Relaxed structures: Cmce BaSiN2(010) on I-42d CuInS2(110)

2 cells of BaSiN2(010) on 2 of CuInS2(110), with [001] along [1-10]; the film is strained by +2.6% and −0.9% in the plane and −0.8% along its normal. The learned potential PET-MAD placed the film on the substrate, for up to three pairs of terminations. DFT then relaxed up to 6 Å on each side of the interface, with the rest of the substrate held and the rest of the film rigid, and the same atoms of each slab alone.

The interface (32 Ba, 24 Cu, 24 In, 64 N, 48 S and 32 Si atoms), relaxed in r2SCAN+rVV10:
224
Lattice="4.4591 6.3681 0 -9.0945 6.3681 0 0 0 60.48" pbc="T T F"
S 1.046 3.769 7.687
S -1.272 10.137 7.687
S -1.075 0.843 7.811
S -3.393 7.211 7.811
In -5.427 5.997 8.419
In 1.35 5.997 8.419
Cu -0.854 2.984 8.487
Cu -3.172 9.352 8.487
Cu -4.719 3.312 9.669
Cu 2.058 3.312 9.669
S -2.435 3.916 9.756
In -9.027 6.399 9.836
In -2.251 6.399 9.836
S -4.753 10.284 9.756
S -6.765 7.344 9.976
S 0.012 7.344 9.976
S -5.639 4.064 11.661
S 1.138 4.064 11.661
In -1.183 3.179 11.771
Cu -5.688 6.367 11.771
Cu 1.089 6.367 11.771
In -3.501 9.547 11.771
S -3.504 7.072 11.896
S 3.273 7.072 11.896
S -6.908 7.072 13.607
S -0.131 7.072 13.607
Cu 0 0 13.72
In -4.547 3.184 13.72
In 2.229 3.184 13.72
Cu -2.318 6.368 13.72
S -2.231 4.072 13.833
S -4.549 10.441 13.833
S -1.072 0.888 15.551
S -3.39 7.256 15.551
Cu -1.159 3.184 15.664
In -5.706 6.368 15.664
In 1.071 6.368 15.664
Cu -3.477 9.552 15.664
S 1.028 3.888 15.777
S -1.29 10.256 15.777
S -2.36 3.888 17.494
S -4.678 10.256 17.494
In 0 0 17.607
Cu -4.547 3.184 17.607
Cu 2.23 3.184 17.607
In -2.318 6.368 17.607
S -6.778 7.256 17.72
S -0.001 7.257 17.72
S -5.619 4.072 19.438
S 1.157 4.073 19.438
In -1.159 3.184 19.551
Cu -5.706 6.368 19.551
Cu 1.071 6.368 19.551
In -3.477 9.552 19.551
S -3.519 7.072 19.664
S 3.257 7.072 19.664
S -6.908 7.072 21.381
S -0.131 7.072 21.381
Cu 0 0 21.494
In -4.547 3.184 21.494
In 2.23 3.184 21.494
Cu -2.318 6.368 21.494
S -2.231 4.072 21.607
S -4.549 10.441 21.607
S -1.072 0.888 23.325
S -3.39 7.256 23.325
Cu -1.159 3.184 23.438
In -5.706 6.368 23.438
In 1.071 6.368 23.438
Cu -3.477 9.552 23.438
S 1.028 3.888 23.551
S -1.29 10.256 23.551
S -2.336 3.889 25.296
S -4.663 10.249 25.262
In -2.361 6.376 25.405
Cu -6.846 9.572 25.382
In -4.638 12.721 25.38
Cu -4.551 3.231 25.459
S -6.791 7.281 25.49
S -0.031 7.277 25.493
S -5.756 4.219 27.175
S 1.313 4.203 27.194
In -0.906 3.264 27.289
S 3.267 7.146 27.43
In -3.588 9.585 27.418
Cu -5.884 6.538 27.493
Cu 0.993 6.483 27.476
S -3.593 7.088 27.454
In 0.267 9.053 28.249
Cu -8.641 6.217 28.671
Cu -2.001 6.173 28.749
S -2.308 3.994 29.253
S -6.814 7.232 29.404
S -0.098 7.005 29.476
S -4.511 10.481 29.481
In 2.051 3.436 29.66
Ba -8.833 6.497 32.029
Ba -4.8 7.553 31.989
Ba -4.365 3.271 32.064
Ba -0.361 4.392 32.092
N -1.952 1.961 32.877
N -6.461 5.148 32.894
N -2.732 5.733 32.889
N -7.227 8.884 32.874
N 2.17 5.418 33.08
N -2.345 8.626 33.077
N -4.628 10.212 33.127
N -0.099 7.012 33.158
Si 1.574 6.96 33.481
Si -1.767 7.087 33.497
Si -2.965 10.157 33.484
Si -6.291 10.257 33.472
Si -1.655 2.362 34.564
Si -3.001 5.313 34.579
Si -6.194 5.552 34.581
Si -7.532 8.488 34.569
N -0.047 2.25 35.128
N -2.321 3.838 35.118
N -6.872 7.02 35.147
N -4.596 5.427 35.178
N -2.051 6.683 35.216
N 1.863 7.357 35.207
N -6.59 9.864 35.199
N -2.689 10.548 35.214
Ba 0.241 5.088 35.82
Ba -4.308 8.28 35.817
Ba -0.426 8.951 35.827
Ba -4.969 12.135 35.812
Ba -2.002 1.861 37.802
Ba -6.549 5.045 37.802
Ba -2.642 5.812 37.805
Ba -7.19 8.996 37.805
N -4.237 3.524 38.481
N -0.408 4.151 38.48
N -8.784 6.708 38.481
N -4.955 7.335 38.48
N 2.18 5.433 38.575
N -0.097 7.021 38.573
N -2.367 8.617 38.575
N -4.645 10.205 38.573
Si 0.551 5.524 39.099
Si -0.738 8.52 39.099
Si -3.996 8.708 39.099
Si -5.285 11.704 39.099
Si -0.696 3.746 40.186
Si -3.952 3.932 40.185
Si -5.243 6.93 40.186
Si -8.499 7.116 40.185
N -0.055 2.244 40.707
N -2.324 3.845 40.713
N -4.602 5.428 40.707
N -6.871 7.029 40.713
N 0.266 5.117 40.803
N -4.281 8.301 40.803
N -0.449 8.926 40.804
N -4.996 12.11 40.804
Ba -2.048 6.64 41.482
Ba 1.859 7.406 41.48
Ba -6.595 9.824 41.482
Ba -2.688 10.59 41.48
Ba -4.275 3.453 43.444
Ba -0.369 4.22 43.447
Ba -8.823 6.637 43.444
Ba -4.916 7.404 43.447
N -1.963 1.932 44.122
N -6.51 5.116 44.122
N -2.681 5.743 44.122
N -7.229 8.927 44.122
N 2.176 5.429 44.215
N -0.093 7.025 44.217
N -2.371 8.613 44.215
N -4.641 10.209 44.217
Si 1.536 6.928 44.741
Si -1.723 7.116 44.741
Si -3.012 10.112 44.741
Si -6.27 10.3 44.741
Si -1.679 2.34 45.827
Si -2.969 5.338 45.828
Si -6.226 5.524 45.827
Si -7.517 8.522 45.828
N -2.329 3.836 46.349
N -6.876 7.02 46.349
N -0.051 2.253 46.355
N -4.598 5.437 46.355
N -2.008 6.709 46.445
N 1.825 7.334 46.446
N -6.555 9.893 46.445
N -2.723 10.518 46.446
Ba 0.226 5.048 47.123
Ba -4.322 8.232 47.123
Ba -0.414 8.998 47.122
Ba -4.961 12.182 47.122
Ba -1.99 1.897 49.084
Ba -6.537 5.081 49.084
Ba -2.648 5.792 49.09
Ba -7.196 8.976 49.09
N -4.246 3.521 49.763
N -0.397 4.177 49.765
N 2.182 5.439 49.83
N -8.793 6.705 49.763
N -0.092 7.032 49.83
N -4.945 7.361 49.765
N -2.365 8.623 49.83
N -4.64 10.216 49.83
Si 0.563 5.547 50.37
Si -0.745 8.518 50.369
Si -3.984 8.731 50.37
Si -5.292 11.701 50.369
Si -0.672 3.786 51.483
Si -3.972 3.91 51.482
Si -5.219 6.97 51.483
Si -8.52 7.094 51.482
N -0.052 2.254 51.941
N -2.322 3.85 51.94
N -4.599 5.438 51.941
N -6.87 7.034 51.94
N 0.289 5.162 52.079
N -4.258 8.346 52.079
N -0.475 8.903 52.08
N -5.022 12.087 52.08
Ba -2.144 6.518 52.74
Ba 1.964 7.548 52.743
Ba -6.691 9.702 52.74
Ba -2.584 10.732 52.743

The strained slab of Cmce BaSiN2(010) alone (32 Ba, 64 N and 32 Si atoms), relaxed in r2SCAN+rVV10:
128
Lattice="4.4591 6.3681 0 -9.0945 6.3681 0 0 0 33.6" pbc="T T F"
Ba -4.366 3.341 6.602
Ba -0.281 4.336 6.602
Ba -8.913 6.525 6.603
Ba -4.828 7.521 6.601
N -1.943 1.96 7.181
N -6.489 5.145 7.182
N -2.704 5.717 7.182
N -7.25 8.9 7.182
N 2.178 5.43 7.333
N -0.094 7.023 7.334
N -2.368 8.614 7.332
N -4.641 10.208 7.334
Si 1.554 6.956 7.782
Si -1.742 7.09 7.782
Si -2.993 10.14 7.782
Si -6.289 10.273 7.783
Si -1.671 2.348 8.894
Si -2.974 5.329 8.895
Si -6.218 5.532 8.895
Si -7.521 8.512 8.895
N -0.049 2.244 9.426
N -2.321 3.839 9.422
N -4.596 5.429 9.428
N -6.869 7.022 9.424
N -2.018 6.695 9.504
N 1.83 7.35 9.503
N -6.565 9.879 9.504
N -2.716 10.533 9.504
Ba 0.233 5.071 10.199
Ba -4.315 8.255 10.2
Ba -0.419 8.97 10.199
Ba -4.966 12.154 10.199
Ba -2.002 1.859 12.143
Ba -6.549 5.043 12.143
Ba -2.643 5.81 12.147
Ba -7.19 8.994 12.147
N -4.237 3.522 12.822
N -0.408 4.149 12.822
N -8.784 6.706 12.822
N -4.955 7.333 12.822
N 2.18 5.431 12.916
N -0.097 7.018 12.915
N -2.367 8.615 12.916
N -4.645 10.202 12.915
Si 0.551 5.522 13.44
Si -0.738 8.518 13.44
Si -3.997 8.706 13.44
Si -5.285 11.702 13.44
Si -0.696 3.743 14.527
Si -3.952 3.929 14.526
Si -5.243 6.927 14.527
Si -8.5 7.114 14.526
N -0.055 2.242 15.049
N -4.602 5.426 15.049
N -2.324 3.842 15.055
N 0.266 5.114 15.145
N -6.872 7.026 15.055
N -4.282 8.298 15.145
N -0.449 8.924 15.145
N -4.996 12.108 15.145
Ba -2.048 6.638 15.823
Ba 1.859 7.404 15.822
Ba -6.595 9.822 15.823
Ba -2.688 10.588 15.822
Ba -4.276 3.45 17.785
Ba -0.369 4.218 17.788
Ba -8.823 6.635 17.785
Ba -4.916 7.402 17.788
N -1.963 1.93 18.463
N -6.51 5.114 18.463
N -2.682 5.741 18.463
N -7.229 8.925 18.463
N 2.176 5.426 18.556
N -0.093 7.023 18.558
N -2.371 8.61 18.556
N -4.641 10.207 18.558
Si 1.536 6.926 19.082
Si -1.723 7.114 19.082
Si -3.012 10.11 19.082
Si -6.27 10.298 19.082
Si -1.679 2.337 20.168
Si -2.97 5.335 20.169
Si -6.226 5.521 20.168
Si -7.517 8.519 20.169
N -0.051 2.25 20.696
N -2.329 3.833 20.69
N -4.598 5.434 20.696
N -6.876 7.018 20.69
N -2.008 6.706 20.786
N 1.824 7.332 20.787
N -6.555 9.89 20.786
N -2.723 10.516 20.787
Ba 0.226 5.045 21.465
Ba -4.322 8.229 21.465
Ba -0.414 8.995 21.463
Ba -4.962 12.18 21.463
Ba -1.99 1.895 23.425
Ba -6.538 5.079 23.425
Ba -2.649 5.79 23.431
Ba -7.196 8.974 23.431
N -4.246 3.519 24.104
N -0.398 4.174 24.106
N -8.793 6.703 24.104
N -4.945 7.358 24.106
N 2.182 5.436 24.171
N -0.093 7.029 24.171
N -2.365 8.62 24.171
N -4.64 10.213 24.171
Si 0.563 5.545 24.711
Si -0.745 8.515 24.71
Si -3.985 8.729 24.711
Si -5.293 11.699 24.71
Si -0.672 3.783 25.824
Si -3.973 3.908 25.823
Si -5.219 6.967 25.824
Si -8.52 7.092 25.823
N -0.052 2.252 26.282
N -2.323 3.847 26.282
N -4.6 5.436 26.282
N -6.87 7.031 26.282
N 0.289 5.159 26.42
N -4.258 8.343 26.42
N -0.475 8.9 26.421
N -5.022 12.084 26.421
Ba -2.144 6.515 27.081
Ba 1.964 7.545 27.084
Ba -6.691 9.699 27.081
Ba -2.584 10.729 27.084
